Relaxed surfaces of Sc5Si2Sb2 (Cmce)

Miller indices refer to the conventional cell with roughly a = 14.2 Å, b = 7.3 Å, c = 7.3 Å. A slab's termination, or an adsorbate's site, needn't be the most stable one. Unless it was free, the lattice is the bulk crystal's, which may come from another functional.

A (100) slab (8 Sb, 20 Sc and 8 Si atoms), relaxed in r2SCAN:
36
Lattice="7.3653 0 0 0 7.3787 0 0 0 27.8951" pbc="T T F"
Sb 3.683 0 7.415
Sb 0 3.689 7.415
Sc 1.296 1.302 8.625
Sc 4.979 2.388 8.625
Sc 2.387 4.991 8.625
Sc 6.069 6.077 8.625
Sc 3.683 0 10.417
Si 6.442 0.92 10.376
Si 2.76 2.769 10.376
Sc 0 3.689 10.417
Si 4.606 4.61 10.376
Si 0.923 6.458 10.376
Sc 1.233 1.241 12.15
Sc 4.915 2.449 12.15
Sc 2.45 4.93 12.15
Sc 6.133 6.138 12.15
Sb 3.683 0 13.338
Sb 0 3.689 13.338
Sb 0 0 14.557
Sb 3.683 3.689 14.557
Sc 4.915 1.241 15.745
Sc 1.233 2.449 15.745
Sc 6.133 4.93 15.745
Sc 2.45 6.138 15.745
Sc 0 0 17.478
Si 2.76 0.92 17.519
Si 6.442 2.769 17.519
Sc 3.683 3.689 17.478
Si 0.923 4.61 17.519
Si 4.606 6.458 17.519
Sc 4.979 1.302 19.27
Sc 1.296 2.388 19.27
Sc 6.069 4.991 19.27
Sc 2.387 6.077 19.27
Sb 0 0 20.48
Sb 3.683 3.689 20.48

A (011) slab (16 Sb, 40 Sc and 16 Si atoms), relaxed in r2SCAN:
72
Lattice="10.4256 0 0 0 14.2453 0 0 0 25.4221" pbc="T T F"
Si 8.105 0 7.694
Sb 7.871 4.245 8.495
Sb 2.285 4.293 8.509
Sb 2.285 9.952 8.509
Sb 7.871 10 8.495
Sc 6.261 1.631 8.684
Sc 9.806 1.788 8.746
Sc 9.806 12.457 8.746
Sc 6.261 12.614 8.684
Si 1.447 0 8.806
Si 4.037 0 8.773
Sc 5.047 4.839 8.841
Sc 5.047 9.406 8.841
Sc 2.598 7.123 9.012
Sc 7.598 7.123 8.978
Sc 10.318 5.319 9.795
Sc 10.318 8.927 9.795
Si 8.016 0 10.106
Si 5.084 7.123 10.192
Sc 2.72 1.849 10.266
Sc 2.72 12.396 10.266
Sb 5.266 2.985 11.193
Sb 5.266 11.261 11.193
Sc 0.168 0 11.336
Sc 5.346 0 11.314
Sb 0.149 2.957 11.418
Sb 0.149 11.288 11.418
Sc 3.319 5.312 11.542
Sc 6.904 5.413 11.483
Si 1.233 7.123 11.515
Si 9.039 7.123 11.482
Sc 6.904 8.832 11.483
Sc 3.319 8.933 11.542
Sc 7.938 1.812 12.178
Sc 7.938 12.433 12.178
Si 2.76 0 12.529
Si 5.101 7.123 12.893
Sc 10.349 5.31 13.244
Sc 10.349 8.935 13.244
Si 6.629 0 13.907
Si 9.248 0 13.94
Sc 0.958 1.71 13.939
Sc 4.542 1.811 13.881
Sc 4.542 12.435 13.881
Sc 0.958 12.536 13.939
Sb 7.713 4.165 14.004
Sb 7.713 10.08 14.004
Sc 2.516 7.123 14.108
Sc 7.693 7.123 14.086
Sb 2.595 4.138 14.229
Sb 2.595 10.107 14.229
Si 2.777 0 15.23
Sc 5.142 5.274 15.156
Sc 5.142 8.972 15.156
Si 10.271 7.123 15.317
Sc 7.969 1.804 15.627
Sc 7.969 12.441 15.627
Sc 0.264 0 16.445
Sc 5.264 0 16.41
Sc 2.815 2.283 16.581
Si 3.825 7.123 16.649
Si 6.415 7.123 16.616
Sc 2.815 11.962 16.581
Sc 8.481 5.335 16.677
Sc 1.6 5.492 16.739
Sc 1.6 8.754 16.739
Sc 8.481 8.911 16.677
Sb 5.577 2.829 16.913
Sb 10.416 2.878 16.927
Sb 5.577 11.416 16.913
Sb 10.416 11.367 16.927
Si 10.182 7.123 17.728

A (312) slab (16 Sb, 40 Sc and 16 Si atoms), relaxed in r2SCAN with the first 33 atoms held:
72
Lattice="10.8967 0 0 -0.9219 13.1126 0 0 0 26.8431" pbc="T T F"
Sc 6.684 7.371 11.266
Sc 4.604 4.122 11.714
Sb 2.601 6.326 11.746
Si 0.957 10.099 11.721
Sc 0.355 12.851 11.723
Si 9.4 6.824 11.764
Sc 5.578 12.35 11.963
Sc 7.835 4.42 12.067
Sc 9.171 9.602 12.171
Si 6.271 2.016 12.37
Sb 2.173 2.514 12.388
Sc 0.17 4.717 12.42
Sc 3.497 9.101 12.411
Si 2.895 11.853 12.413
Sc 8.986 1.468 12.868
Sb 6.344 9.692 13.101
Sc 0.681 7.786 13.422
Sb 5.916 5.88 13.742
Sc 4.195 0.991 13.975
Si 9.365 3.719 14.43
Sc 8.763 6.471 14.432
Sc 1.192 10.854 14.423
Si 6.911 0.443 14.473
Sb -0.81 13.058 14.455
Sc 3.089 5.97 14.673
Sc 4.424 11.152 14.776
Sc 6.682 3.221 14.88
Sc 1.008 2.72 15.12
Si 0.405 5.472 15.122
Si 2.86 8.748 15.079
Sb 9.659 9.246 15.097
Sc 7.656 11.449 15.13
Sc 5.575 8.2 15.577
Sc 3.927 1.043 7.766
Sc 6.614 7.451 8.247
Sb 0.877 5.564 8.268
Sb 5.138 12.68 8.927
Si 1.923 0.079 9.085
Si 4.365 3.257 9.104
Sc 3.591 5.873 9.059
Sb 4.298 8.696 9.305
Sc 1.663 2.878 9.447
Sc 9.101 5.604 9.355
Sc -0.618 10.837 9.444
Si 6.331 5.121 9.627
Si 8.734 8.463 9.563
Sc 6.911 2.322 9.775
Sc 6.706 10.284 9.827
Sc 2.687 11.148 9.757
Sc 0.612 7.85 10.12
Sb 9.728 2.909 10.351
Sc 4.105 1.048 10.779
Sb 8.4 12.332 10.966
Sb 3.853 3.235 15.887
Sc 9.068 1.418 16.068
Sb 2.52 12.625 16.511
Sc 0.72 7.724 16.696
Sc 6.244 0.145 17.069
Sc 9.531 4.455 17.09
Sc 5.463 5.297 17.13
Si 5.944 10.535 17.066
Si 3.452 7.11 17.166
Sb 7.868 6.87 17.311
Sc 1.966 4.747 17.405
Sc -0.344 12.676 17.384
Sc 3.218 9.915 17.538
Si 7.844 12.292 17.722
Si 0.327 2.389 17.754
Sc 8.562 9.63 17.771
Sb 7.097 2.896 17.916
Sb 0.445 9.997 18.503
Sc 9.218 1.397 19.072

A (131) slab (20 Sb, 50 Sc and 20 Si atoms), relaxed in r2SCAN:
90
Lattice="10.8967 0 0 4.315 15.4517 0 0 0 25.4438" pbc="T T F"
Sb 11.578 3.986 7.335
Sc 5.558 7.703 7.621
Sb 13.776 11.837 7.56
Sc 8.821 5.119 7.674
Si 6.535 14.405 7.711
Sc 11.781 9.845 8.105
Sc 9.639 2.07 8.21
Sc 6.501 2.602 8.192
Sc 3.267 5.262 8.167
Sc 1.923 1.501 8.255
Si 3.033 7.903 8.295
Si 9.588 11.78 8.33
Sc 9.183 14.457 8.279
Sb 12.055 15.389 8.267
Sb 9.827 7.665 8.453
Si 6.039 5.304 8.571
Sc 4.041 14.271 8.692
Sc 6.912 11.975 8.792
Sc 11.786 12.682 9.672
Sb 4.384 1.53 9.825
Sb 6.528 9.221 9.847
Sc 3.678 10.121 9.78
Si 8.187 3.789 9.932
Si 11.156 1.127 10.351
Sc 7.878 6.558 10.44
Sc 12.222 7.487 10.35
Sc 9.368 9.962 10.36
Sc 10.82 3.985 10.466
Sc 4.61 7.025 10.472
Si 9.023 12.801 10.484
Sc 6.809 14.72 10.483
Sb 4.905 12.561 10.939
Sb 2.69 4.867 10.964
Si 12.042 10.205 11.005
Sc 8.46 1.347 11.073
Sc 5.59 3.963 11.078
Sc 2.358 2.11 12.001
Sc 9.647 15.029 12.016
Si 3.076 8.768 12.188
Sb 12.482 14.114 12.193
Sb 10.274 6.387 12.253
Sc 7.34 12.386 12.634
Sc 8.39 4.224 12.722
Si 6.221 6.149 12.652
Sc 10.547 11.95 12.722
Sc 4.393 14.955 12.66
Si 10.558 2.299 12.792
Sc 5.804 8.944 12.784
Sc 13.754 11.513 12.81
Sb 6.505 2.061 13.191
Sb 8.612 9.786 13.251
Si 7.121 15.132 13.256
Sc 3.525 6.337 13.443
Sc 11.447 8.87 13.427
Sc 11.189 4.485 14.366
Sc 8.319 7.1 14.37
Si 9.052 13.694 14.439
Sb 3.192 3.581 14.48
Sb 5.292 11.339 14.504
Sc 1.272 1.422 14.972
Sc 8.901 1.89 15.004
Sc 5.959 4.462 14.978
Sc 3.388 9.18 14.96
Si 12.071 11.098 14.96
Sc 4.557 0.96 15.093
Si 5.623 7.321 15.093
Sc 11.726 13.937 15.084
Si 8.592 4.659 15.512
Sb 12.395 6.917 15.619
Sb 14.566 14.678 15.596
Sc 6.519 13.778 15.664
Sc 9.308 11.217 15.772
Sc 14.182 11.924 16.652
Sc 6.157 9.628 16.752
Si 10.74 3.143 16.872
Sb 6.952 0.783 16.991
Si 2.849 0.544 17.149
Si 11.506 12.119 17.114
Sc 7.14 6.377 17.234
Sc 3.959 6.947 17.189
Sb 9.039 8.51 17.177
Sc 11.911 9.442 17.165
Sc 2.616 3.186 17.277
Sc 10.278 5.846 17.252
Sc 9.313 14.055 17.339
Si 3.663 9.494 17.733
Sc 0.324 0.745 17.823
Sc 7.958 3.328 17.77
Sb 7.318 12.063 17.884
Sb 5.201 4.462 18.109

A (112) slab (16 Sb, 40 Sc and 16 Si atoms), relaxed in r2SCAN with the first 28 atoms held:
72
Lattice="8.0184 0 0 1.2529 15.0222 0 0 0 27.3952" pbc="T T F"
Sc 1.939 3.878 11.519
Sc 5.454 13.883 11.508
Sc 2.258 11.838 11.772
Sc 4.636 2.075 11.911
Sc 8.266 7.334 12.05
Sc 7.333 0.272 12.303
Sc 5.07 5.288 12.314
Sb 7.244 3.249 12.574
Sc 3.379 8.744 12.845
Sb 4.972 11.261 12.856
Si 2.503 6.134 13.108
Si 8.83 9.861 13.159
Sc 7.58 12.435 13.518
Si 3.385 3.714 13.928
Si 6.329 15.009 13.877
Sc 2.509 1.104 14.19
Sb 2.17 13.61 14.18
Sb 6.663 6.599 14.462
Sc 0.818 4.56 14.722
Sc 6.574 9.577 14.733
Sc 5.641 2.515 14.986
Sc 1.253 7.774 15.125
Sc 4.883 13.033 15.264
Sc 3.95 5.971 15.517
Sc 1.688 10.987 15.528
Sb 3.861 8.948 15.787
Sb 0.336 1.937 16.069
Sc 8.015 14.443 16.059
Sb 1.047 2.128 7.692
Si 4.945 3.686 7.749
Si 3.272 7.336 7.675
Sc 2.464 4.683 7.839
Sb 6.838 10.216 7.818
Sc 0.892 8.203 8.396
Sc 6.549 13.051 8.459
Sc 5.534 6.161 8.553
Sc 1.253 11.411 8.782
Sc 3.62 1.634 8.873
Sc 4.077 9.534 8.963
Sb 3.803 12.645 9.131
Sc 1.67 14.749 9.14
Sc 6.837 2.957 9.477
Sb 8.282 5.605 9.571
Si 5.857 0.373 9.917
Si 4.185 4.16 9.982
Sc 2.943 6.742 10.374
Si 1.756 9.367 10.646
Si 8.034 13.047 10.712
Sc 7.158 10.458 10.947
Sb 5.571 7.938 10.961
Sb 2.039 0.878 11.288
Si 7.14 11.835 16.321
Si 4.131 0.493 16.407
Sc 2.936 3.137 16.677
Si 1.693 5.746 17.076
Si 8.038 9.403 17.149
Sc 7.036 6.851 17.38
Sb 5.595 4.263 17.498
Sc 5.467 10.177 17.885
Sb 3.333 12.258 17.873
Sc 1.821 0.351 18.106
Sc 2.319 8.335 18.2
Sc 5.906 13.465 18.27
Sc 0.354 3.752 18.495
Sc 8.615 11.721 18.643
Sc 4.972 1.65 18.669
Sc 3.368 5.204 19.227
Sb 8.336 14.667 19.194
Si 0.878 6.291 19.338
Si 2.599 2.574 19.395
Sb 4.918 7.788 19.525
Sc 7.618 8.687 19.817

A (331) slab (20 Sb, 50 Sc and 20 Si atoms), relaxed in r2SCAN:
90
Lattice="8.0184 0 0 -3.3827 23.0827 0 0 0 25.8522" pbc="T T F"
Sb 0.756 20.221 7.165
Sc 1.706 17.605 7.779
Sc 2.32 13.752 7.942
Sb -0.712 16.154 7.851
Si 5.808 1.867 8.407
Sc 3.839 3.601 8.432
Sc 0.705 22.849 8.451
Si 4.073 11.857 8.794
Sc 2.998 20.429 8.815
Si 4.926 6.023 8.898
Sc 4.707 8.919 8.856
Sc 5.564 14.151 9.18
Sc 5.185 17.845 9.16
Si 3.322 15.788 9.306
Sb 1.963 1.606 9.389
Sb 0.201 12.871 9.598
Sb -2.367 20.867 9.677
Sc 6.662 4.055 9.842
Sc 2.505 6.826 9.81
Sc 1.953 10.492 9.791
Sb -0.658 9.172 9.854
Sc 7.373 0.365 9.951
Si 2.555 18.07 10.313
Sc 0.289 19.643 10.28
Sc 0.732 15.801 10.438
Si 1.752 22.022 10.794
Sc 4.589 1.852 10.925
Si 4.169 4.777 10.915
Sc 2.895 13.397 10.903
Sc 5.192 10.99 11.196
Sc 5.691 7.146 11.353
Si 3.455 8.764 11.375
Sb 0.333 5.878 11.513
Sb -1.373 17.529 11.64
Sc 1.888 3.401 11.735
Sc -0.863 22.598 11.685
Sc 3.493 20.089 11.917
Sc 3.938 16.295 11.976
Sb 7.202 2.276 12.192
Sb 5.509 13.796 12.207
Sc 0.819 8.727 12.427
Si 2.554 11.014 12.453
Sc 0.223 12.633 12.514
Sc 2.944 6.32 12.926
Si 1.655 15.026 12.948
Sc 1.253 17.861 12.926
Si 0.851 20.696 12.904
Sc 5.666 0.007 13.338
Si 3.334 1.625 13.399
Sc 5.07 3.912 13.426
Sb -3.003 21.926 13.645
Sb -1.313 10.364 13.66
Sc -0.988 15.633 13.935
Sc -1.432 19.427 13.876
Sc 4.001 9.238 14.117
Sc 3.368 13.124 14.168
Sb 3.879 18.193 14.212
Sb 5.556 6.761 14.339
Si 2.434 3.875 14.478
Sc 0.198 5.493 14.499
Sc 0.697 1.649 14.656
Si 1.72 7.862 14.937
Sc 1.3 10.788 14.927
Sc -0.389 22.325 14.949
Si 0.754 13.7 15.058
Sc 1.774 19.921 15.414
Si -0.05 17.652 15.539
Sc 2.217 16.079 15.572
Sc -1.485 12.274 15.901
Sb 6.546 3.468 15.998
Sc 3.383 5.813 16.042
Sc -0.774 8.584 16.01
Sc 3.936 2.147 16.061
Sb 4.872 14.855 16.175
Sb 2.305 22.851 16.254
Sb 3.926 11.033 16.463
Si -0.816 19.934 16.546
Sc 5.339 17.877 16.692
Sc -3.058 21.571 16.673
Sc 1.181 3.721 16.997
Si 0.963 6.617 16.955
Sc -0.492 15.293 17.037
Si 1.815 0.783 17.058
Sc 2.05 9.038 17.42
Si 0.08 10.772 17.445
Sc 1.801 12.873 17.401
Sc 0.186 21.97 17.91
Sb 3.218 19.568 18.001
Sc 0.8 18.117 18.073
Sb 1.749 15.501 18.687

A (113) slab (20 Sb, 50 Sc and 20 Si atoms), relaxed in r2SCAN:
90
Lattice="8.0184 0 0 -2.1299 20.9688 0 0 0 27.3762" pbc="T T F"
Sc 1.266 0.798 7.881
Sb 3.944 0.214 8.406
Sb 6.884 10.952 8.397
Sc -1.4 13.868 8.597
Si 3.328 8.097 8.663
Sc 6.288 1.776 9.136
Sc 2.573 5.56 9.235
Sc 1.288 12.265 9.185
Sc 1.672 15.442 9.157
Sc 0.048 18.974 9.216
Si 5.608 20.171 9.186
Si 5.009 4.385 9.278
Sc 0.949 9.056 9.295
Sb 3.847 13.493 9.287
Sb 0.873 3.105 9.364
Sc 4.125 10.452 9.632
Sc 5.556 7.002 9.736
Si -0.836 16.368 9.686
Sc 3.568 2.499 10.645
Sb 0.303 6.67 10.828
Sb 3.229 17.143 10.804
Sc 3.187 20.095 10.759
Si 0.032 14.182 10.883
Sc 0.448 0.676 11.332
Sc 6.831 4.13 11.312
Si 1.816 10.56 11.337
Sc 5.837 18.312 11.308
Si 4.208 5.239 11.439
Sc 5.405 15.11 11.414
Sc 2.999 7.904 11.46
Sc -0.82 11.65 11.453
Sb 5.607 9.168 11.832
Si 5.867 1.599 11.953
Sb 0.451 19.634 11.961
Sc 2.295 13.234 12.06
Sc 0.584 16.658 12.117
Sc 1.932 5.273 12.995
Sc 0.311 8.811 13
Sb 4.987 12.741 13.147
Si 4.614 20.302 13.135
Sb 2.006 2.316 13.181
Sc 5.122 6.746 13.562
Sc 3.421 10.283 13.639
Si 6.288 16.566 13.614
Sc 4.636 3.528 13.688
Sc -0.439 14.012 13.688
Sc 3.72 17.742 13.738
Sc 4.149 0.309 13.814
Si 0.853 11.458 13.762
Sb 7.266 4.739 14.196
Si 2.528 7.722 14.241
Sb 2.154 15.283 14.229
Sc 7.339 1.782 14.381
Sc -1.188 19.213 14.376
Sc 6.557 11.366 15.259
Sc 4.847 14.79 15.317
Si 3.404 5.457 15.423
Sb 6.69 8.39 15.415
Sb 1.534 18.856 15.544
Si 5.064 1.817 15.937
Sc -0.057 16.374 15.923
Sc 4.143 20.12 15.916
Sc 0.805 6.379 16.044
Sc 1.736 12.914 15.962
Si 5.325 17.464 16.039
Sc 2.441 2.925 16.065
Sc 1.304 9.712 16.068
Sb 0.95 0.386 16.548
Si -0.909 13.843 16.493
Sc 3.954 7.929 16.617
Sb 3.913 10.881 16.572
Sc 5.704 4.556 16.732
Sc 3.715 0.053 17.64
Si -0.041 11.656 17.691
Sc 3.016 17.573 17.744
Sb 0.38 3.95 18.012
Sc 6.698 1.495 18.141
Si 4.263 2.67 18.098
Sb 3.294 14.532 18.089
Sc -1.826 18.968 18.081
Sc 2.983 5.279 18.24
Si 1.534 7.853 18.191
Sc 7.093 9.05 18.16
Sc 5.469 12.582 18.22
Sc 5.853 15.759 18.191
Si 3.813 19.927 18.714
Sc 0.523 14.156 18.78
Sb 5.328 6.841 18.97
Sb 0.257 17.073 18.98
Sc -0.013 6.258 19.495

A (311) slab (12 Sb, 30 Sc and 12 Si atoms), relaxed in r2SCAN with the first 18 atoms held:
54
Lattice="10.4256 0 0 -2.6205 10.5769 0 0 0 24.9814" pbc="T T F"
Sc 2.602 6.723 10.96
Sc 7.814 6.723 10.96
Sc 3.482 3.612 11.41
Sc 6.943 3.607 11.415
Sc 5.21 8.558 11.674
Si 5.217 5.796 11.805
Sb 2.611 0.892 12.3
Sb 7.824 0.892 12.3
Sc 0.007 2.33 12.578
Si 1.351 4.802 12.711
Si 9.074 4.791 12.72
Sc -0.007 7.263 12.853
Sb 2.602 8.701 13.131
Sb 7.814 8.701 13.131
Si 5.208 3.797 13.626
Sc 5.216 1.035 13.757
Sc 3.482 5.986 14.016
Sc 6.943 5.981 14.021
Sc -2.596 10.506 7.669
Sc 2.484 10.498 7.657
Sc 1.646 7.445 8.119
Sc -1.709 7.486 8.104
Si -0.045 9.714 8.133
Sb 2.589 4.729 8.692
Sb 7.796 4.844 8.687
Sc 2.484 1.728 9.055
Sc 5.214 6.144 9.132
Si 3.817 8.62 9.163
Si 6.535 8.657 9.184
Sc 7.722 0.45 9.484
Sb -0.307 2.01 9.514
Sb 5.305 2.058 9.454
Sc -0.02 4.87 10.175
Si -0.023 7.613 10.207
Sc -1.747 9.804 10.542
Sc 1.697 9.797 10.523
Sc 7.829 2.883 14.443
Sc 2.623 2.887 14.466
Sc -0.734 10.307 14.938
Sc 5.962 10.282 14.943
Si 0.018 1.887 15.265
Sc 0.029 4.713 15.28
Sb 0.275 7.625 15.847
Sb 5.134 7.53 15.89
Sc 2.699 9.14 16.015
Si 3.999 1.018 16.153
Si 6.501 1.06 16.155
Sc 5.22 3.543 16.297
Sc 7.927 7.898 16.425
Sb 2.585 4.705 16.782
Sb 7.871 4.85 16.762
Si 0.006 0.079 16.953
Sc 1.823 2.003 17.338
Sc 8.67 2.079 17.322

A (021) slab (16 Sb, 40 Sc and 16 Si atoms), relaxed in r2SCAN with the first 29 atoms held:
72
Lattice="10.8967 0 0 1.5853 10.7808 0 0 0 27.7164" pbc="T T F"
Sc 4.896 1.9 11.849
Sc 2.592 4.568 11.849
Sb 7.724 1.139 12.393
Sc 10.57 2.047 12.385
Sc 10.301 6.568 12.4
Sb 2.251 7.476 12.393
Sc 7.997 9.236 12.4
Sc 11.228 9.698 12.393
Sc 3.563 10.16 12.385
Sc 7.383 4.047 12.936
Sc 5.078 6.716 12.936
Si 7.762 6.704 13.606
Si 4.667 4.031 13.676
Sc 2.489 2.15 14.04
Sb 11.467 4.372 14.04
Sb 5.994 10.709 14.04
Si 0.311 0.269 14.404
Si 9.699 8.377 14.474
Sc 8.492 0.252 15.144
Sc 1.485 8.365 15.144
Sc 5.305 2.252 15.696
Sb 8.151 3.16 15.688
Sc 3 4.921 15.696
Sc 6.232 5.383 15.688
Sc 9.464 5.845 15.68
Sb 4.313 7.605 15.688
Sc 7.159 8.513 15.68
Sc 10.979 2.4 16.231
Sc 3.972 10.513 16.231
Sb 9.204 2.297 7.355
Sb 3.612 8.772 7.355
Sc 12.388 10.699 7.52
Si 7.217 6.233 8.048
Si 10.262 8.863 8.072
Sc 9.866 6.192 8.526
Sc 7.561 8.86 8.526
Sb 5.593 1.086 8.828
Sb 1.888 5.375 8.828
Sc 7.166 3.718 8.944
Sc 4.721 6.549 8.944
Sc 2.818 0.037 9.191
Sc 0.447 2.782 9.191
Sc 3.726 3.218 9.177
Sc 8.433 0.345 9.605
Sc 1.569 8.293 9.605
Si 0.262 0.226 10.334
Si 9.679 8.36 10.375
Sb 9.419 4.262 10.79
Sc 7.493 6.471 10.773
Sb 5.587 8.699 10.79
Si 5.312 4.588 11.01
Si 2.217 1.915 11.189
Si 2.721 2.35 16.854
Si 12.16 10.503 16.994
Sc 9.967 8.608 17.267
Sb 6.499 0.146 17.453
Sb 1.09 6.408 17.453
Si 7.789 6.728 17.655
Si 4.687 4.048 17.772
Sc 7.383 4.026 18.396
Sc 5.057 6.718 18.396
Sc 4.347 1.499 18.824
Sc 2.116 4.083 18.824
Sc 1.229 1.061 18.886
Sc 8.955 0.459 19.036
Sc 1.757 8.793 19.036
Sb 10.181 3.191 19.32
Sb 4.638 9.608 19.32
Sc 9.806 6.207 19.48
Sc 7.568 8.799 19.48
Si 7.185 6.206 19.93
Si 10.227 8.833 20.076

A (001) slab (8 Sb, 20 Sc and 8 Si atoms), relaxed in r2SCAN:
36
Lattice="7.3653 0 0 -3.6827 7.1226 0 0 0 28.4224" pbc="T T F"
Sc 2.541 1.752 7.651
Sc -1.142 5.37 7.651
Si 4.493 0 7.953
Sb 0.043 2.88 8.502
Sb 3.725 4.243 8.502
Sc 7.277 0 8.684
Si 2.75 0 9.704
Sc 4.95 1.851 9.936
Sc 1.267 5.272 9.936
Sc 1.209 1.766 11.116
Sc -2.474 5.357 11.116
Si 6.403 0 11.429
Sc 3.681 0 12.398
Sb 3.656 2.952 12.353
Sb -0.027 4.171 12.353
Si 0.94 0 13.301
Sc 6.131 1.766 13.6
Sc 2.449 5.357 13.6
Sc 2.449 1.766 14.823
Sc -1.234 5.357 14.823
Si 4.623 0 15.121
Sc 7.364 0 16.025
Sb -0.027 2.952 16.069
Sb 3.656 4.171 16.069
Si 2.72 0 16.994
Sc 4.891 1.766 17.307
Sc 1.209 5.357 17.307
Sc 1.267 1.851 18.487
Sc -2.415 5.272 18.487
Si 6.433 0 18.719
Sc 3.594 0 19.739
Sb 3.725 2.88 19.92
Sb 0.043 4.243 19.92
Si 0.81 0 20.469
Sc 6.224 1.752 20.771
Sc 2.541 5.37 20.771
